Relaxed structures from a DFT study of Au on Si's site at the 90° Shockley partial in Si (Fd-3m)

They can include metastable forms and reference structures, such as a clean host or a free molecule. Learned potentials proposed many of the starting structures, and made any amorphous part.

The defect in the dipole's cell (AuSi575, charge -1), relaxed in r2SCAN:
576
Lattice="18.8602 -18.9094 0.0129 21.0645 18.9094 -0.0214 0 0 15.3992" pbc="T T T"
Si 19.645 -16.152 0.017
Si 21.832 -15.352 0.018
Si 15.076 -13.003 0.012
Si 21.738 -12.996 0.013
Si 17.295 -12.204 0.015
Si 23.921 -12.169 0.011
Si 10.55 -9.883 0.016
Si 17.262 -9.839 0.012
Si 23.89 -9.83 0.008
Si 19.487 -9.053 0.011
Si 19.517 -6.692 0.011
Si 28.309 -5.962 0.021
Si 8.259 -5.89 0.01
Si 15.067 -5.899 0.005
Si 21.744 -5.902 0.009
Si 28.328 -3.633 0.021
Si 34.763 -3.573 0.009
Si 15.165 -3.532 0.004
Si 21.851 -3.542 0.01
Si 3.679 -2.76 0.02
Si 17.438 -2.755 0.005
Si 24.086 -2.756 0.002
Si 17.74 -0.405 0.014
Si 1.093 0.395 0.029
Si 19.981 0.398 -0.002
Si 20.263 2.749 0.008
Si 34.022 2.699 0.011
Si 7.345 2.791 0.001
Si 13.747 2.899 0.017
Si 29.364 3.368 0.046
Si 22.516 3.539 0.009
Si 36.229 3.543 -0.005
Si 15.954 3.614 0.008
Si 29.377 5.782 0.024
Si 22.62 5.898 0.006
Si 16.014 5.951 0.01
Si 31.615 6.621 0.001
Si 18.225 6.72 0.004
Si 24.868 6.667 0.009
Si 24.894 9.036 0.004
Si 11.641 9.075 -0.009
Si 18.243 9.067 0.007
Si 27.131 9.817 0.014
Si 13.841 9.855 0.025
Si 20.453 9.854 0
Si 20.416 12.21 -0.002
Si 27.103 12.194 0.001
Si 15.998 12.991 0
Si 22.628 12.994 -0.004
Si 22.534 15.353 -0.007
Si 18.085 16.147 -0.008
Si 30.44 -2.734 0.105
Si 3.357 -0.4 0.08
Si 7.635 0.427 0.07
Si 13.809 12.195 0.055
Si 13.35 0.616 0.263
Au 31.128 -0.454 0.596
Si 11.138 0.618 1.255
Si 11.718 -3.429 1.805
Si 33.316 -0.441 1.76
Si 10.582 2.87 1.76
Si 16.328 -16.144 1.938
Si 18.528 -15.346 1.942
Si 18.426 -12.99 1.937
Si 25.028 -12.958 1.922
Si 13.899 -12.266 1.937
Si 20.632 -12.2 1.936
Si 13.893 -9.872 1.929
Si 20.596 -9.844 1.933
Si 27.188 -9.811 1.906
Si 9.432 -9.054 1.941
Si 16.131 -9.066 1.939
Si 29.406 -9.077 1.927
Si 22.802 -9.046 1.935
Si 29.402 -6.755 1.932
Si 16.164 -6.689 1.941
Si 22.827 -6.697 1.934
Si 9.434 -6.647 1.929
Si 18.41 -5.908 1.937
Si 25.04 -5.918 1.927
Si 11.685 -5.829 1.868
Si 25.122 -3.568 1.934
Si 4.834 -3.539 1.948
Si 18.514 -3.543 1.941
Si 20.765 -2.752 1.931
Si 33.682 -2.767 1.936
Si 14.055 -2.701 1.908
Si 27.684 -0.475 1.917
Si 21.051 -0.401 1.915
Si 23.327 0.381 1.866
Si 37.72 0.406 1.912
Si 23.628 2.732 1.922
Si 4.082 2.76 1.933
Si 16.968 2.761 1.936
Si 32.747 3.357 1.934
Si 25.926 3.47 1.919
Si 6.232 3.608 1.905
Si 19.195 3.55 1.934
Si 12.714 3.736 1.921
Si 25.995 5.85 1.922
Si 32.726 5.776 1.924
Si 19.296 5.906 1.929
Si 12.736 6.044 1.929
Si 21.523 6.697 1.928
Si 8.346 6.774 1.862
Si 14.948 6.754 1.933
Si 28.27 9.009 1.935
Si 14.946 9.085 1.941
Si 21.554 9.058 1.926
Si 23.781 9.841 1.925
Si 17.146 9.866 1.928
Si 17.104 12.212 1.924
Si 23.754 12.207 1.923
Si 19.301 12.998 1.922
Si 25.979 13.002 1.925
Si 19.201 15.349 1.912
Si 21.391 16.144 1.915
Si 21.088 18.505 1.924
Si 31.574 -5.918 1.996
Si 31.494 -3.567 2.023
Si 27.335 -2.815 1.961
Si 7.058 -2.71 1.956
Si 14.53 -0.372 2.008
Si 4.488 0.412 2
Si 16.747 0.405 1.96
Si 30.428 2.538 2.023
Si 28.26 6.604 1.953
Si 6.799 -0.341 2.106
Si 29.886 0.205 2.497
Si 11.237 -0.343 3.461
Si 34.335 0.37 3.722
Si 9.473 3.687 3.695
Si 26.088 -9.069 3.84
Si 12.775 -9.04 3.845
Si 12.79 -6.639 3.824
Si 10.658 -2.651 3.753
Si 24.3 -0.413 3.828
Si 36.614 -0.402 3.808
Si 26.529 0.342 3.778
Si 1.112 0.403 3.845
Si 34.01 2.72 3.845
Si 13.688 2.786 3.826
Si 22.526 3.536 3.844
Si 36.227 3.542 3.838
Si 22.63 5.901 3.847
Si 9.454 6.012 3.763
Si 24.879 6.674 3.841
Si 18.232 9.049 3.847
Si 24.911 9.051 3.844
Si 20.443 9.842 3.85
Si 27.152 9.847 3.85
Si 20.408 12.198 3.845
Si 27.146 12.242 3.844
Si 22.618 12.984 3.845
Si 22.516 15.341 3.839
Si 18.09 16.152 3.834
Si 19.652 -16.147 3.868
Si 21.837 -15.344 3.869
Si 15.075 -13.006 3.859
Si 21.737 -12.993 3.862
Si 17.295 -12.21 3.861
Si 23.929 -12.195 3.857
Si 10.547 -9.885 3.862
Si 23.889 -9.852 3.856
Si 17.264 -9.847 3.859
Si 19.487 -9.06 3.858
Si 19.517 -6.701 3.858
Si 26.089 -6.743 3.852
Si 28.303 -6.038 3.859
Si 15.051 -5.872 3.863
Si 21.739 -5.907 3.857
Si 8.322 -5.811 3.862
Si 28.311 -3.733 3.877
Si 21.838 -3.551 3.855
Si 34.78 -3.575 3.851
Si 15.124 -3.494 3.869
Si 8.311 -3.395 3.853
Si 3.654 -2.77 3.863
Si 24.062 -2.765 3.853
Si 17.416 -2.741 3.866
Si 3.342 -0.407 3.868
Si 17.721 -0.391 3.921
Si 13.433 0.428 3.9
Si 19.992 0.397 3.87
Si 20.272 2.75 3.855
Si 26.992 2.672 3.881
Si 7.301 2.892 3.856
Si 15.903 3.562 3.856
Si 29.365 5.782 3.902
Si 15.991 5.915 3.856
Si 31.61 6.618 3.851
Si 18.207 6.697 3.851
Si 11.645 6.781 3.851
Si 11.637 9.102 3.856
Si 13.846 9.851 3.865
Si 13.821 12.182 3.881
Si 16.005 12.988 3.853
Si 30.438 -2.852 4.028
Si 29.334 3.367 3.957
Si 7.713 0.602 4.121
Si 29.86 -0.634 4.685
Si 9.915 0.609 5.124
Si 27.64 -0.625 5.581
Si 10.451 2.854 5.627
Si 11.708 -3.438 5.738
Si 33.433 -0.423 5.717
Si 37.734 0.399 5.722
Si 8.359 6.75 5.714
Si 16.312 -16.154 5.789
Si 18.518 -15.356 5.794
Si 18.418 -12.998 5.79
Si 25.027 -12.945 5.795
Si 13.943 -12.209 5.783
Si 20.625 -12.209 5.789
Si 20.586 -9.854 5.786
Si 13.914 -9.834 5.771
Si 27.195 -9.827 5.76
Si 9.429 -9.058 5.787
Si 22.792 -9.063 5.78
Si 29.4 -9.062 5.794
Si 16.149 -9.049 5.782
Si 9.432 -6.655 5.784
Si 16.177 -6.682 5.778
Si 22.809 -6.718 5.783
Si 29.396 -6.74 5.803
Si 25.017 -5.951 5.778
Si 31.6 -5.992 5.836
Si 18.42 -5.905 5.781
Si 11.678 -5.837 5.762
Si 4.818 -3.557 5.778
Si 25.067 -3.618 5.785
Si 18.524 -3.546 5.78
Si 27.271 -2.911 5.782
Si 20.772 -2.75 5.781
Si 33.701 -2.786 5.782
Si 7.028 -2.714 5.769
Si 14.014 -2.695 5.818
Si 21.056 -0.4 5.79
Si 4.331 0.405 5.818
Si 16.588 0.412 5.846
Si 23.294 0.4 5.769
Si 23.598 2.749 5.782
Si 4.086 2.77 5.781
Si 16.954 2.756 5.784
Si 19.189 3.543 5.776
Si 25.875 3.514 5.778
Si 32.865 3.51 5.792
Si 6.242 3.629 5.799
Si 12.663 3.589 5.753
Si 12.705 5.935 5.76
Si 19.294 5.903 5.775
Si 25.974 5.881 5.777
Si 32.786 5.879 5.778
Si 28.234 6.642 5.797
Si 14.914 6.712 5.778
Si 21.524 6.688 5.772
Si 21.553 9.049 5.772
Si 28.259 9.032 5.78
Si 14.93 9.055 5.786
Si 17.139 9.832 5.771
Si 23.781 9.829 5.77
Si 17.11 12.176 5.762
Si 23.749 12.194 5.766
Si 19.301 12.991 5.769
Si 25.971 12.987 5.767
Si 19.206 15.347 5.759
Si 21.399 16.144 5.765
Si 21.129 18.511 5.753
Si 31.573 -3.671 5.883
Si 6.537 -0.377 5.879
Si 14.266 -0.333 5.946
Si 30.641 2.672 5.888
Si 31.26 0.378 6.218
Si 9.82 -0.374 7.308
Si 10.407 -2.684 7.596
Si 26.722 0.332 7.562
Si 34.524 0.363 7.614
Si 9.469 3.676 7.587
Si 9.445 5.999 7.641
Si 19.654 -16.151 7.718
Si 21.839 -15.348 7.718
Si 15.074 -13 7.714
Si 21.744 -12.991 7.713
Si 17.295 -12.204 7.716
Si 23.927 -12.161 7.712
Si 10.547 -9.871 7.717
Si 17.261 -9.839 7.712
Si 23.9 -9.819 7.708
Si 12.783 -9.056 7.697
Si 19.486 -9.053 7.711
Si 26.107 -9.037 7.685
Si 12.811 -6.67 7.675
Si 19.513 -6.693 7.712
Si 26.125 -6.698 7.701
Si 8.258 -5.89 7.708
Si 15.066 -5.897 7.705
Si 21.74 -5.903 7.709
Si 28.339 -5.931 7.723
Si 28.382 -3.586 7.733
Si 34.805 -3.627 7.683
Si 8.185 -3.515 7.697
Si 15.163 -3.53 7.704
Si 21.838 -3.544 7.711
Si 3.68 -2.763 7.718
Si 17.435 -2.753 7.705
Si 24.069 -2.755 7.705
Si 17.737 -0.403 7.714
Si 24.417 -0.409 7.65
Si 36.739 -0.409 7.666
Si 1.116 0.398 7.73
Si 19.975 0.401 7.697
Si 27.017 2.689 7.671
Si 34.022 2.7 7.718
Si 7.346 2.789 7.7
Si 20.258 2.752 7.708
Si 13.747 2.899 7.716
Si 29.332 3.427 7.74
Si 22.509 3.542 7.707
Si 36.232 3.545 7.705
Si 15.954 3.616 7.706
Si 29.36 5.822 7.717
Si 22.617 5.901 7.704
Si 16.013 5.954 7.706
Si 31.609 6.638 7.701
Si 11.648 6.743 7.682
Si 18.225 6.719 7.702
Si 24.864 6.67 7.705
Si 24.892 9.038 7.702
Si 11.644 9.065 7.69
Si 18.243 9.066 7.701
Si 13.849 9.831 7.72
Si 27.129 9.818 7.708
Si 20.454 9.85 7.697
Si 13.825 12.162 7.749
Si 20.418 12.206 7.694
Si 27.102 12.196 7.697
Si 16.019 12.948 7.687
Si 22.63 12.99 7.694
Si 22.534 15.349 7.69
Si 18.105 16.135 7.688
Si 30.598 -2.847 7.844
Si 3.372 -0.401 7.78
Si 7.636 0.426 7.769
Si 13.353 0.616 7.963
Si 31.16 -0.61 8.377
Si 11.139 0.617 8.955
Si 33.36 -0.606 9.383
Si 11.718 -3.426 9.506
Si 10.582 2.869 9.459
Si 16.337 -16.148 9.639
Si 18.535 -15.346 9.642
Si 18.428 -12.99 9.637
Si 25.028 -12.96 9.622
Si 13.898 -12.26 9.637
Si 20.634 -12.198 9.636
Si 13.892 -9.867 9.629
Si 20.598 -9.842 9.632
Si 27.187 -9.819 9.606
Si 16.13 -9.065 9.639
Si 29.404 -9.094 9.625
Si 9.43 -9.047 9.643
Si 22.804 -9.043 9.634
Si 29.398 -6.775 9.632
Si 16.162 -6.688 9.641
Si 22.83 -6.693 9.632
Si 9.434 -6.642 9.63
Si 18.408 -5.907 9.638
Si 25.044 -5.911 9.625
Si 11.685 -5.826 9.569
Si 25.13 -3.559 9.626
Si 4.833 -3.542 9.648
Si 18.509 -3.543 9.641
Si 33.749 -2.9 9.631
Si 20.757 -2.751 9.632
Si 14.055 -2.699 9.609
Si 21.036 -0.398 9.621
Si 27.589 -0.433 9.579
Si 23.304 0.391 9.578
Si 37.746 0.404 9.603
Si 23.618 2.739 9.622
Si 4.085 2.758 9.633
Si 16.967 2.764 9.637
Si 32.737 3.375 9.633
Si 25.914 3.485 9.621
Si 6.234 3.607 9.604
Si 19.194 3.552 9.637
Si 12.715 3.733 9.621
Si 32.722 5.792 9.621
Si 19.295 5.909 9.631
Si 25.988 5.862 9.623
Si 12.737 6.041 9.63
Si 14.95 6.75 9.635
Si 21.523 6.697 9.63
Si 8.345 6.768 9.562
Si 28.265 9.024 9.634
Si 14.95 9.079 9.647
Si 21.553 9.057 9.628
Si 23.781 9.839 9.627
Si 17.151 9.856 9.629
Si 17.112 12.198 9.628
Si 23.753 12.205 9.624
Si 19.307 12.989 9.622
Si 25.979 12.999 9.626
Si 19.207 15.339 9.616
Si 21.396 16.14 9.615
Si 21.109 18.501 9.616
Si 31.592 -6.011 9.711
Si 27.346 -2.79 9.654
Si 7.057 -2.711 9.656
Si 14.532 -0.37 9.711
Si 4.494 0.411 9.702
Si 16.749 0.408 9.664
Si 30.381 2.643 9.722
Si 28.25 6.627 9.656
Si 31.573 -3.691 9.771
Si 6.803 -0.343 9.807
Si 29.784 0.339 9.977
Si 11.236 -0.342 11.162
Si 34.326 0.339 11.365
Si 9.473 3.684 11.395
Si 26.087 -9.07 11.538
Si 12.775 -9.037 11.546
Si 26.088 -6.743 11.548
Si 12.79 -6.636 11.524
Si 21.839 -3.549 11.55
Si 24.062 -2.759 11.544
Si 10.658 -2.65 11.454
Si 24.3 -0.405 11.53
Si 36.615 -0.412 11.468
Si 1.115 0.402 11.545
Si 26.525 0.357 11.494
Si 34.001 2.695 11.527
Si 13.687 2.787 11.529
Si 36.22 3.53 11.531
Si 9.453 6.009 11.464
Si 24.88 6.674 11.55
Si 24.91 9.051 11.548
Si 27.146 12.242 11.548
Si 22.618 12.982 11.547
Si 22.516 15.339 11.543
Si 18.102 16.145 11.54
Si 19.657 -16.149 11.566
Si 21.84 -15.345 11.568
Si 15.07 -13.014 11.556
Si 21.738 -12.994 11.561
Si 17.292 -12.215 11.56
Si 23.928 -12.195 11.556
Si 10.548 -9.88 11.562
Si 17.262 -9.851 11.558
Si 23.889 -9.853 11.555
Si 19.486 -9.061 11.557
Si 19.517 -6.701 11.556
Si 28.301 -6.039 11.551
Si 15.051 -5.871 11.564
Si 21.74 -5.905 11.555
Si 8.321 -5.811 11.565
Si 28.322 -3.733 11.558
Si 34.803 -3.605 11.592
Si 15.124 -3.493 11.571
Si 8.31 -3.394 11.554
Si 3.654 -2.771 11.564
Si 17.416 -2.74 11.569
Si 3.345 -0.409 11.568
Si 17.723 -0.39 11.626
Si 13.432 0.428 11.602
Si 19.996 0.399 11.582
Si 26.992 2.69 11.577
Si 20.274 2.751 11.559
Si 7.301 2.891 11.556
Si 22.528 3.537 11.552
Si 15.903 3.562 11.559
Si 29.355 5.816 11.607
Si 15.992 5.916 11.561
Si 22.63 5.902 11.551
Si 31.61 6.624 11.556
Si 18.207 6.699 11.556
Si 11.645 6.778 11.551
Si 11.638 9.097 11.558
Si 18.231 9.052 11.556
Si 13.852 9.835 11.58
Si 20.443 9.841 11.554
Si 27.152 9.848 11.557
Si 13.829 12.161 11.616
Si 20.408 12.197 11.551
Si 16.013 12.965 11.563
Si 30.458 -2.872 11.69
Si 29.328 3.423 11.671
Si 7.712 0.601 11.823
Si 29.924 -0.613 12.149
Si 9.914 0.609 12.826
Si 27.735 -0.622 13.229
Si 10.45 2.854 13.328
Si 11.708 -3.438 13.439
Si 33.472 -0.412 13.379
Si 37.712 0.396 13.406
Si 8.359 6.751 13.413
Si 21.113 18.51 13.442
Si 16.31 -16.156 13.481
Si 18.515 -15.359 13.488
Si 18.416 -13 13.488
Si 25.026 -12.945 13.495
Si 13.94 -12.216 13.48
Si 20.624 -12.21 13.487
Si 20.586 -9.854 13.485
Si 13.914 -9.839 13.469
Si 27.194 -9.826 13.458
Si 9.43 -9.059 13.491
Si 16.148 -9.051 13.481
Si 22.792 -9.062 13.479
Si 29.399 -9.057 13.491
Si 9.433 -6.656 13.486
Si 16.178 -6.683 13.477
Si 22.812 -6.715 13.48
Si 29.392 -6.735 13.5
Si 31.586 -5.954 13.545
Si 18.422 -5.905 13.481
Si 25.02 -5.944 13.472
Si 11.679 -5.837 13.463
Si 4.818 -3.557 13.48
Si 25.077 -3.607 13.469
Si 18.529 -3.546 13.48
Si 27.283 -2.899 13.46
Si 20.779 -2.751 13.481
Si 33.672 -2.776 13.483
Si 7.027 -2.713 13.47
Si 14.014 -2.695 13.519
Si 21.075 -0.401 13.497
Si 4.326 0.405 13.52
Si 16.588 0.411 13.548
Si 23.322 0.395 13.487
Si 23.61 2.746 13.486
Si 4.085 2.77 13.481
Si 16.955 2.755 13.486
Si 19.19 3.543 13.48
Si 25.889 3.508 13.491
Si 32.857 3.484 13.484
Si 6.241 3.629 13.499
Si 12.662 3.591 13.455
Si 12.704 5.937 13.463
Si 19.294 5.904 13.479
Si 25.98 5.877 13.484
Si 32.786 5.859 13.473
Si 28.239 6.641 13.516
Si 14.914 6.711 13.486
Si 21.524 6.688 13.476
Si 21.553 9.049 13.475
Si 28.261 9.03 13.49
Si 14.93 9.053 13.502
Si 17.137 9.838 13.483
Si 23.781 9.829 13.474
Si 17.105 12.184 13.486
Si 23.749 12.195 13.469
Si 19.298 12.995 13.474
Si 25.971 12.987 13.47
Si 19.204 15.351 13.472
Si 21.398 16.146 13.468
Si 31.519 -3.622 13.614
Si 6.533 -0.377 13.582
Si 14.265 -0.333 13.648
Si 30.639 2.638 13.557
Si 31.296 0.341 13.724
Si 9.819 -0.374 15.009
Si 10.407 -2.684 15.296
Si 26.831 0.301 15.268
Si 34.507 0.37 15.331
Si 9.468 3.68 15.287
Si 9.444 6.003 15.341
Si 12.784 -9.061 15.396
Si 26.093 -9.051 15.383
Si 12.812 -6.674 15.374
Si 26.104 -6.718 15.398
Si 8.185 -3.516 15.398
Si 24.487 -0.419 15.354
Si 36.724 -0.399 15.361
Si 27.045 2.664 15.378
Si 11.647 6.751 15.382
